Relaxed structures: P63/mcm Ta5N6(0001) on F-43m GaSb(111)B

3 cells of Ta5N6(0001) on 4 of GaSb(111)B, with [01-10] along [10-1]; the film is strained by −3.6% and −3.6% in the plane and +2.7% along its normal. The learned potential PET-MAD placed the film on the substrate, for up to three pairs of terminations. DFT then relaxed up to 6 Å on each side of the interface, with the rest of the substrate held and the rest of the film rigid, and the same atoms of each slab alone.

The interface (28 Ga, 54 N, 28 Sb and 45 Ta atoms), relaxed in r2SCAN+rVV10:
155
Lattice="8.6404 0 0 4.3202 7.4828 0 0 0 53.76" pbc="T T F"
Sb 4.318 0.326 7.319
Ga 8.636 2.682 7.271
Sb 2.438 3.577 7.312
Sb 6.2 3.583 7.314
Ga 6.646 6.14 7.271
Ga 10.627 6.137 7.27
Sb 12.957 7.48 7.407
Ga 4.323 0.011 9.99
Ga 2.167 3.743 9.986
Ga 6.475 3.743 9.987
Ga 0.002 0.004 10.093
Sb 2.172 1.258 10.941
Sb 6.473 1.259 10.942
Sb 4.321 4.982 10.941
Sb 8.641 4.994 10.911
Ga 2.16 1.247 13.57
Ga 6.48 1.247 13.57
Ga 4.32 4.989 13.57
Ga 8.64 4.989 13.57
Sb 4.32 2.494 14.452
Sb 8.64 2.494 14.452
Sb 6.48 6.236 14.452
Sb 10.801 6.236 14.452
Ga 4.32 2.494 17.098
Ga 8.64 2.494 17.098
Ga 6.48 6.236 17.098
Ga 10.801 6.236 17.098
Sb 0 0 17.98
Sb 4.32 0 17.98
Sb 2.16 3.741 17.98
Sb 6.48 3.741 17.98
Ga 0 0 20.625
Ga 4.32 0 20.625
Ga 2.16 3.741 20.625
Ga 6.48 3.741 20.625
Sb 2.16 1.247 21.507
Sb 6.48 1.247 21.507
Sb 4.32 4.989 21.507
Sb 8.64 4.989 21.507
Ga 2.16 1.247 24.153
Ga 6.48 1.247 24.153
Ga 4.32 4.989 24.153
Ga 8.64 4.989 24.153
Sb 4.319 2.494 24.948
Sb 10.821 6.227 25.046
Sb 6.483 6.256 25.04
Sb 8.622 2.484 25.058
Ga 4.318 2.491 27.548
Ga 8.586 2.422 27.719
Ga 10.934 6.239 27.696
Ga 6.45 6.304 27.686
Sb 4.429 0.032 28.542
Sb 2.162 3.656 28.57
Sb 6.386 3.797 28.567
Sb 4.359 7.473 28.929
Ga 8.613 5.01 30.438
Ta 5.688 0.109 31.134
Ta 1.466 2.536 31.13
Ta 5.67 4.993 31.126
N 8.641 3.367 32.128
N 7.128 5.84 32.116
N 10.018 5.908 32.123
N 1.421 0.905 32.16
N 4.293 0.871 32.164
N 7.122 0.894 32.157
N 2.815 3.368 32.171
N 5.715 3.401 32.164
N 4.28 5.838 32.163
Ta 2.874 1.703 33.531
Ta 8.569 1.683 33.496
Ta 5.703 1.753 33.525
Ta 4.248 4.178 33.525
Ta 7.195 4.196 33.518
Ta 10.024 4.247 33.52
Ta 5.701 6.741 33.498
Ta 8.565 6.672 33.513
Ta 11.515 6.694 33.503
N 1.389 0.89 34.88
N 4.286 0.865 34.892
N 7.144 0.882 34.887
N 2.819 3.377 34.896
N 5.716 3.389 34.886
N 8.608 3.363 34.881
N 4.284 5.861 34.887
N 7.139 5.87 34.878
N 10.033 5.886 34.871
Ta 5.726 0.037 36.149
Ta 2.832 0.057 36.163
Ta 10.041 2.534 36.15
Ta 7.163 2.56 36.165
Ta 5.724 5.036 36.151
Ta 11.469 5.061 36.163
N 2.834 1.714 37.452
N 5.735 1.712 37.455
N 8.604 1.731 37.454
N 4.284 4.226 37.454
N 7.154 4.208 37.452
N 10.055 4.206 37.455
N 5.735 6.7 37.455
N 8.604 6.72 37.454
N 11.475 6.702 37.452
Ta 1.377 0.873 38.809
Ta 4.285 0.919 38.811
Ta 7.192 0.87 38.81
Ta 2.872 3.364 38.81
Ta 5.697 3.368 38.809
Ta 8.605 3.413 38.811
Ta 4.285 5.908 38.811
Ta 7.192 5.858 38.81
Ta 10.018 5.862 38.809
N 2.833 1.711 40.167
N 5.737 1.714 40.167
N 8.606 1.731 40.169
N 4.286 4.226 40.169
N 7.153 4.205 40.167
N 10.057 4.208 40.167
N 5.737 6.702 40.167
N 8.606 6.72 40.169
N 11.473 6.699 40.167
Ta 2.846 0.051 41.498
Ta 5.726 0.054 41.497
Ta 7.166 2.546 41.498
Ta 10.046 2.548 41.497
Ta 5.726 5.043 41.497
Ta 11.486 5.04 41.498
N 1.408 0.896 42.809
N 4.292 0.881 42.808
N 7.157 0.884 42.807
N 2.837 3.378 42.807
N 5.728 3.39 42.809
N 8.612 3.376 42.808
N 4.292 5.87 42.808
N 7.157 5.873 42.807
N 10.048 5.884 42.809
Ta 2.884 1.711 44.155
Ta 8.58 1.688 44.153
Ta 5.712 1.754 44.153
Ta 4.26 4.183 44.153
Ta 7.205 4.205 44.155
Ta 10.033 4.248 44.153
Ta 5.712 6.743 44.153
Ta 8.58 6.677 44.153
Ta 11.525 6.7 44.155
N 1.413 0.924 45.531
N 4.315 0.86 45.538
N 7.127 0.876 45.538
N 2.807 3.37 45.538
N 5.733 3.418 45.531
N 8.635 3.354 45.538
N 4.315 5.849 45.538
N 7.127 5.864 45.538
N 10.054 5.913 45.531
Ta 5.727 0.052 46.494
Ta 10.047 2.546 46.494
Ta 5.727 5.04 46.494

The strained slab of P63/mcm Ta5N6(0001) alone (54 N and 45 Ta atoms), relaxed in r2SCAN+rVV10:
99
Lattice="8.6404 0 0 4.3202 7.4828 0 0 0 28.8" pbc="T T F"
Ta 5.705 0.041 6.77
Ta 10.025 2.535 6.77
Ta 5.705 5.029 6.77
N 1.394 0.897 7.728
N 4.283 0.852 7.729
N 7.118 0.869 7.727
N 8.604 3.346 7.729
N 2.798 3.363 7.727
N 5.714 3.391 7.728
N 4.283 5.84 7.729
N 7.118 5.858 7.727
N 10.035 5.886 7.728
Ta 2.869 1.692 9.106
Ta 5.691 1.746 9.104
Ta 8.555 1.669 9.101
Ta 4.235 4.163 9.101
Ta 7.189 4.186 9.106
Ta 10.011 4.24 9.103
Ta 5.691 6.734 9.103
Ta 8.555 6.657 9.101
Ta 11.509 6.681 9.106
N 1.384 0.885 10.463
N 4.276 0.855 10.472
N 7.128 0.872 10.474
N 8.597 3.35 10.472
N 2.808 3.366 10.474
N 5.704 3.38 10.463
N 4.276 5.844 10.472
N 7.128 5.861 10.474
N 10.024 5.874 10.463
Ta 5.715 0.029 11.74
Ta 10.035 2.523 11.74
Ta 5.715 5.017 11.74
Ta 2.824 0.058 11.757
Ta 7.144 2.552 11.757
Ta 11.464 5.047 11.757
N 2.827 1.704 13.041
N 5.728 1.702 13.044
N 8.596 1.722 13.043
N 4.276 4.216 13.043
N 7.147 4.199 13.041
N 10.048 4.196 13.044
N 5.728 6.691 13.044
N 8.596 6.71 13.043
N 11.467 6.693 13.041
Ta 1.37 0.864 14.398
Ta 4.277 0.91 14.4
Ta 7.184 0.86 14.399
Ta 2.864 3.355 14.399
Ta 5.69 3.358 14.398
Ta 8.598 3.404 14.4
Ta 7.184 5.849 14.399
Ta 4.277 5.898 14.4
Ta 10.01 5.852 14.398
N 2.825 1.701 15.756
N 5.73 1.704 15.755
N 8.598 1.722 15.757
N 4.278 4.216 15.757
N 7.146 4.196 15.756
N 10.05 4.198 15.755
N 5.73 6.693 15.755
N 8.598 6.71 15.757
N 11.466 6.69 15.756
Ta 2.838 0.042 17.087
Ta 5.718 0.044 17.086
Ta 7.158 2.536 17.087
Ta 10.039 2.539 17.086
Ta 5.718 5.033 17.086
Ta 11.478 5.031 17.087
N 1.4 0.887 18.398
N 4.284 0.872 18.397
N 7.15 0.875 18.396
N 2.829 3.369 18.396
N 5.721 3.381 18.398
N 8.604 3.366 18.397
N 4.284 5.861 18.397
N 7.15 5.863 18.396
N 10.041 5.875 18.398
Ta 2.877 1.702 19.744
Ta 5.705 1.745 19.742
Ta 8.572 1.679 19.742
Ta 4.252 4.173 19.742
Ta 7.197 4.196 19.744
Ta 10.025 4.239 19.742
Ta 5.705 6.733 19.742
Ta 8.572 6.668 19.742
Ta 11.517 6.69 19.744
N 1.406 0.915 21.12
N 4.307 0.851 21.127
N 7.12 0.866 21.127
N 8.628 3.345 21.127
N 2.799 3.361 21.127
N 5.726 3.409 21.12
N 4.307 5.839 21.127
N 7.12 5.855 21.127
N 10.046 5.903 21.12
Ta 5.719 0.043 22.083
Ta 10.04 2.537 22.083
Ta 5.719 5.031 22.083

The interface (28 Ga, 54 N, 28 Sb and 45 Ta atoms), relaxed in r2SCAN+rVV10:
155
Lattice="8.6404 0 0 4.3202 7.4828 0 0 0 56" pbc="T T F"
Sb 6.478 1.235 7.5
Ga 4.654 0.198 9.401
Ga 8.288 0.194 9.408
Ga 6.475 3.336 9.4
Ga 10.794 3.743 9.948
Sb 8.547 5.038 10.149
Sb 2.151 1.15 10.151
Sb 4.403 5.038 10.151
Sb 6.47 1.244 10.973
Ga 2.161 1.214 12.913
Ga 4.349 5.005 12.916
Ga 8.612 5.005 12.914
Ga 6.483 1.248 13.493
Sb 4.32 2.494 13.929
Sb 8.64 2.494 13.929
Sb 6.48 6.236 13.929
Sb 10.801 6.236 13.929
Ga 4.32 2.494 16.574
Ga 8.64 2.494 16.574
Ga 6.48 6.236 16.574
Ga 10.801 6.236 16.574
Sb 0 0 17.456
Sb 4.32 0 17.456
Sb 2.16 3.741 17.456
Sb 6.48 3.741 17.456
Ga 0 0 20.102
Ga 4.32 0 20.102
Ga 2.16 3.741 20.102
Ga 6.48 3.741 20.102
Sb 2.16 1.247 20.984
Sb 6.48 1.247 20.984
Sb 4.32 4.989 20.984
Sb 8.64 4.989 20.984
Ga 2.16 1.247 23.629
Ga 6.48 1.247 23.629
Ga 4.32 4.989 23.629
Ga 8.64 4.989 23.629
Sb 4.32 2.494 24.511
Sb 8.64 2.494 24.511
Sb 6.48 6.236 24.511
Sb 10.801 6.236 24.511
Ga 4.24 2.446 27.133
Ga 8.705 2.451 27.137
Ga 6.475 6.314 27.136
Ga 10.838 6.258 27.248
Sb 6.467 3.734 27.741
Sb 4.293 0.003 28.131
Sb 2.151 3.716 28.128
Sb 0.048 0.028 28.184
Ga 6.473 3.74 30.302
Ga 3.897 0.334 30.802
Ga 2.238 3.206 30.799
Ga 0.524 0.306 30.889
Sb 6.486 1.197 31.211
Sb 4.276 5.023 31.206
Sb 8.672 5.004 31.23
Ta 2.156 1.246 33.069
Ta 6.488 3.747 33.124
Ta 10.821 6.249 33.105
N 3.569 2.075 34.157
N 6.5 2.138 34.232
N 9.397 2.053 34.154
N 5.091 4.542 34.231
N 7.874 4.56 34.232
N 10.823 4.627 34.183
N 9.406 7.041 34.182
N 6.495 7.112 34.151
N 12.207 7.064 34.186
Ta 0.701 0.392 35.504
Ta 3.648 0.415 35.501
Ta 6.474 0.464 35.523
Ta 5.016 2.881 35.531
Ta 7.975 2.906 35.537
Ta 2.157 2.955 35.498
Ta 3.651 5.403 35.526
Ta 9.34 5.377 35.521
Ta 6.474 5.457 35.533
N 3.595 2.079 36.893
N 6.479 2.084 36.911
N 9.384 2.077 36.889
N 5.051 4.583 36.911
N 7.931 4.579 36.913
N 10.8 4.576 36.894
N 6.484 7.089 36.887
N 9.369 7.076 36.895
N 12.253 7.073 36.9
Ta 2.171 1.25 38.117
Ta 7.928 1.26 38.144
Ta 6.491 3.745 38.117
Ta 3.608 3.757 38.142
Ta 10.813 6.239 38.102
Ta 7.93 6.252 38.143
N 0.73 0.437 39.436
N 3.601 0.42 39.434
N 6.502 0.417 39.437
N 2.182 2.912 39.437
N 5.05 2.931 39.436
N 7.921 2.914 39.434
N 3.601 5.408 39.434
N 6.502 5.406 39.437
N 9.37 5.426 39.436
Ta 3.638 2.07 40.793
Ta 6.464 2.073 40.791
Ta 9.372 2.119 40.794
Ta 5.051 4.614 40.794
Ta 7.959 4.564 40.793
Ta 10.784 4.568 40.791
Ta 6.464 7.062 40.791
Ta 9.372 7.108 40.794
Ta 12.279 7.058 40.793
N 3.599 0.416 42.15
N 6.504 0.419 42.149
N 2.183 2.914 42.149
N 7.92 2.911 42.15
N 3.6 5.405 42.15
N 6.504 5.408 42.149
N 0.732 0.437 42.151
N 5.052 2.931 42.151
N 9.372 5.426 42.151
Ta 2.172 1.254 43.479
Ta 7.932 1.252 43.48
Ta 3.612 3.746 43.48
Ta 6.492 3.748 43.479
Ta 7.932 6.24 43.48
Ta 10.813 6.243 43.479
N 3.603 2.084 44.79
N 6.495 2.096 44.791
N 9.378 2.082 44.79
N 5.058 4.576 44.79
N 7.924 4.579 44.79
N 10.815 4.59 44.791
N 6.495 7.085 44.791
N 9.378 7.07 44.79
N 12.244 7.073 44.79
Ta 0.706 0.394 46.136
Ta 3.651 0.417 46.137
Ta 6.479 0.46 46.136
Ta 5.026 2.888 46.136
Ta 7.971 2.911 46.137
Ta 2.159 2.954 46.136
Ta 3.651 5.406 46.137
Ta 6.479 5.449 46.136
Ta 9.346 5.383 46.136
N 3.573 2.076 47.52
N 6.5 2.124 47.513
N 9.402 2.06 47.52
N 5.082 4.555 47.52
N 7.894 4.57 47.52
N 10.82 4.619 47.513
N 9.402 7.049 47.52
N 6.5 7.113 47.513
N 12.214 7.064 47.52
Ta 2.173 1.252 48.476
Ta 6.493 3.746 48.476
Ta 10.813 6.241 48.476
